Relaxed surfaces of PbClReO4 (Pmn21)

Miller indices refer to the conventional cell with roughly a = 5.7 Å, b = 9.3 Å, c = 4.5 Å. A slab's termination, or an adsorbate's site, needn't be the most stable one. Unless it was free, the lattice is the bulk crystal's, which may come from another functional.

A (110) slab (6 Cl, 24 O, 6 Pb and 6 Re atoms), relaxed in r2SCAN+rVV10:
42
Lattice="4.4532 0 0 0 10.9662 0 0 0 31.2449" pbc="T T F"
O 2.069 9.244 7.27
Re 2.516 9.387 8.897
O 4.231 9.452 8.932
Cl 2.148 3.459 9.562
O 2.01 10.941 9.593
O 2.045 7.966 9.798
Pb 0.371 1.459 10.378
Pb 2.178 5.834 11.285
O 4.319 7.355 11.767
O 4.255 10.254 11.769
O 2.033 1.387 12.118
Cl 4.375 4.186 12.275
Re 0.321 8.827 12.588
O 2.033 8.846 12.604
Re 2.529 1.429 13.784
O 4.24 1.419 13.783
Cl 2.152 6.182 14.262
O 4.283 8.824 14.259
O 2.05 2.904 14.572
O 2.01 0.028 14.651
Pb 0.147 4.417 15.308
Pb 2.374 8.76 15.937
O 4.236 2.182 16.594
O 4.277 10.273 16.673
O 2.057 4.353 16.986
Cl 4.378 6.995 16.983
Re 0.302 0.781 17.461
O 2.013 0.792 17.462
O 4.26 4.331 18.641
Re 2.547 4.35 18.657
Cl 2.148 8.991 18.97
O 4.26 0.824 19.127
O 2.028 2.923 19.476
O 2.092 5.822 19.478
Pb 4.405 7.343 19.96
Pb 2.597 0.752 20.867
O 4.272 5.211 21.447
O 4.237 2.236 21.652
Cl 4.375 9.718 21.683
O 2.004 3.725 22.313
Re 0.289 3.79 22.348
O 4.295 3.933 23.975

A (120) slab (8 Cl, 32 O, 8 Pb and 8 Re atoms), relaxed in r2SCAN+rVV10 with the first 22 atoms held:
56
Lattice="4.4532 0 0 0 14.717 0 0 0 28.5852" pbc="T T F"
Pb 2.422 11.958 12.123
O 4.269 13.659 12.273
Re 2.523 4.34 12.437
O 4.222 4.331 12.448
Re 0.297 0.58 12.533
O 1.995 0.59 12.522
O 2.043 5.979 12.697
Pb 0.195 7.679 12.847
O 2.003 3.298 13.694
Cl 4.401 10.687 13.657
O 4.269 1.141 14.095
O 2.043 8.143 14.49
O 4.23 5.986 14.891
Cl 2.174 13.314 14.928
Pb 2.422 1.605 15.738
O 4.269 3.305 15.888
Re 0.297 4.944 16.148
O 1.995 4.953 16.137
Re 2.523 8.704 16.052
O 4.222 8.694 16.063
O 2.043 10.342 16.312
Pb 0.195 12.043 16.462
O 2.096 13.988 7.315
O 4.21 11.875 7.67
Cl 2.108 4.875 7.828
O 4.248 9.12 8.511
O 4.273 0.016 8.822
Pb 2.206 7.598 8.78
O 1.971 10.746 8.844
Re 2.556 14.637 8.809
Re 0.251 10.793 8.875
O 2.055 1.619 8.966
Pb 0.337 3.152 9.26
Cl 4.337 6.391 10.147
O 2.075 13.595 10.123
O 4.233 11.327 10.474
O 2.023 3.758 10.872
O 4.229 1.652 11.275
Cl 2.178 8.922 11.33
Cl 4.405 0.362 17.256
O 2.002 7.632 17.31
O 4.25 5.525 17.713
O 2.007 12.673 18.111
Cl 2.111 2.893 18.438
O 4.301 10.406 18.462
Pb 2.564 6.132 19.325
O 4.282 7.665 19.619
Re 2.478 13.208 19.711
O 4.198 13.255 19.741
Pb 4.433 1.686 19.805
O 2.046 9.268 19.763
Re 0.33 9.364 19.776
O 2.022 0.164 20.074
Cl 4.335 4.409 20.758
O 1.983 12.126 20.915
O 4.322 10.013 21.27

A (210) slab (8 Cl, 32 O, 8 Pb and 8 Re atoms), relaxed in r2SCAN+rVV10 with the first 24 atoms held:
56
Lattice="4.4532 0 0 0 19.6136 0 0 0 26.5945" pbc="T T F"
O 4.269 4.551 11.197
O 4.269 14.352 11.175
Re 2.523 8.133 11.584
O 4.222 8.12 11.588
O 4.23 17.136 11.827
O 2.003 6.571 12.055
Re 0.297 15.573 12.298
O 1.995 15.587 12.294
O 2.043 9.355 12.707
O 2.043 19.155 12.685
Pb 2.422 4.029 12.823
Cl 2.174 12.596 13.197
Cl 4.401 2.122 13.398
Pb 0.195 10.69 13.772
O 4.269 5.363 13.888
O 4.269 15.177 13.909
O 4.222 18.745 14.3
Re 2.523 18.759 14.296
O 4.23 8.148 14.539
O 2.003 17.196 14.768
Re 0.297 6.585 15.011
O 1.995 6.599 15.007
O 2.043 0.367 15.419
O 2.043 10.167 15.397
O 2.044 17.266 7.208
Cl 2.135 11.043 7.975
O 4.299 3.958 8.385
Pb 0.025 9.211 8.703
Re 2.494 16.998 8.818
O 4.208 17.034 8.862
O 4.254 6.706 9.14
O 2.009 15.393 9.351
Re 0.297 5.077 9.58
O 2.011 5.107 9.61
O 2.06 8.567 9.945
O 1.99 18.32 9.87
Pb 2.182 13.149 10.321
Cl 2.21 1.984 10.611
Cl 4.36 11.164 10.725
Pb 0.353 0.057 10.986
Pb 2.579 14.661 15.609
Cl 2.134 3.555 15.869
Cl 4.436 12.734 15.983
Pb 4.408 1.569 16.273
O 4.286 6.152 16.649
O 4.217 16.012 16.725
Re 2.524 9.642 17.015
O 4.237 9.611 16.984
O 4.236 18.939 17.243
O 2.027 8.013 17.454
O 1.981 17.298 17.732
Re 0.268 17.334 17.776
Pb 2.251 5.507 17.892
O 2.073 10.76 18.209
Cl 4.362 3.676 18.62
O 4.271 17.066 19.387

A (010) slab (4 Cl, 16 O, 4 Pb and 4 Re atoms), relaxed in r2SCAN+rVV10:
28
Lattice="4.4532 0 0 0 5.6667 0 0 0 33.9938" pbc="T T F"
Cl 2.183 0 7.382
Pb 0.298 0 9.191
O 1.991 1.402 10.233
O 1.991 4.265 10.233
O 4.225 2.833 10.944
Re 2.511 2.833 11.061
O 4.216 0 11.898
O 2.052 2.833 12.724
Re 0.291 0 13.539
O 2.004 0 13.511
O 4.268 1.445 14.386
O 4.268 4.222 14.386
Pb 2.405 2.833 15.338
Cl 2.161 0 16.627
Cl 4.387 2.833 17.367
Pb 0.178 0 18.656
O 2.041 1.389 19.608
O 2.041 4.278 19.608
Re 2.518 2.833 20.455
O 4.231 2.833 20.482
O 4.279 0 21.269
O 1.989 2.833 22.096
Re 0.284 0 22.933
O 1.998 0 23.049
O 4.218 1.432 23.761
O 4.218 4.235 23.761
Pb 2.525 2.833 24.803
Cl 4.409 2.833 26.612

A (110) slab (10 Cl, 40 O, 10 Pb and 10 Re atoms), relaxed in r2SCAN+rVV10 with the first 28 atoms held:
70
Lattice="4.4532 0 0 0 10.9662 0 0 0 40.9479" pbc="T T F"
Pb 2.422 8.727 15.986
O 4.23 2.176 16.631
O 4.269 10.284 16.688
O 2.043 4.345 16.963
Cl 4.401 7.022 17.015
Re 0.297 0.779 17.474
O 1.995 0.791 17.467
O 4.222 4.348 18.63
Re 2.523 4.36 18.622
O 4.269 0.793 19.133
Cl 2.174 9.083 19.081
O 2.043 5.821 19.408
O 2.003 2.962 19.466
Pb 0.195 7.378 20.11
Pb 2.422 0.689 20.838
O 4.269 2.246 21.54
O 4.23 5.105 21.482
O 2.043 7.274 21.814
Cl 4.401 9.95 21.867
Re 0.297 3.707 22.326
O 1.995 3.719 22.318
Re 2.523 7.288 23.474
O 4.222 7.276 23.481
Cl 2.174 1.045 23.933
O 4.269 3.722 23.985
O 2.003 5.891 24.317
O 2.043 8.75 24.26
Pb 0.195 10.306 24.962
O 2.073 9.245 7.289
Re 2.517 9.389 8.917
O 4.232 9.456 8.953
Cl 2.136 3.459 9.58
O 2.01 10.944 9.61
O 2.046 7.968 9.818
Pb 0.366 1.452 10.398
Pb 2.172 5.835 11.297
O 4.314 7.346 11.782
O 4.249 10.244 11.79
O 2.031 1.371 12.134
Cl 4.369 4.179 12.288
Re 0.314 8.816 12.608
O 2.027 8.834 12.622
Re 2.523 1.411 13.802
O 4.235 1.409 13.806
Cl 2.148 6.179 14.282
O 4.273 8.809 14.278
O 2.038 2.884 14.59
O 2.009 0.007 14.665
Pb 0.141 4.403 15.303
Pb 2.367 3.664 25.645
O 4.236 8.06 26.283
O 4.265 5.183 26.358
Cl 4.374 1.888 26.666
O 2.046 10.224 26.67
Re 0.297 6.656 27.146
O 2.008 6.658 27.142
Re 2.541 10.217 28.339
O 4.253 10.2 28.326
Cl 2.142 3.888 28.66
O 4.257 6.696 28.814
O 2.087 0.721 29.166
O 2.023 8.789 29.158
Pb 4.399 2.232 29.65
Pb 2.593 6.615 30.55
O 4.273 0.099 31.13
O 4.236 8.09 31.338
Cl 4.363 4.608 31.368
Re 0.291 9.644 32.031
O 2.006 9.578 31.995
O 4.299 9.788 33.659
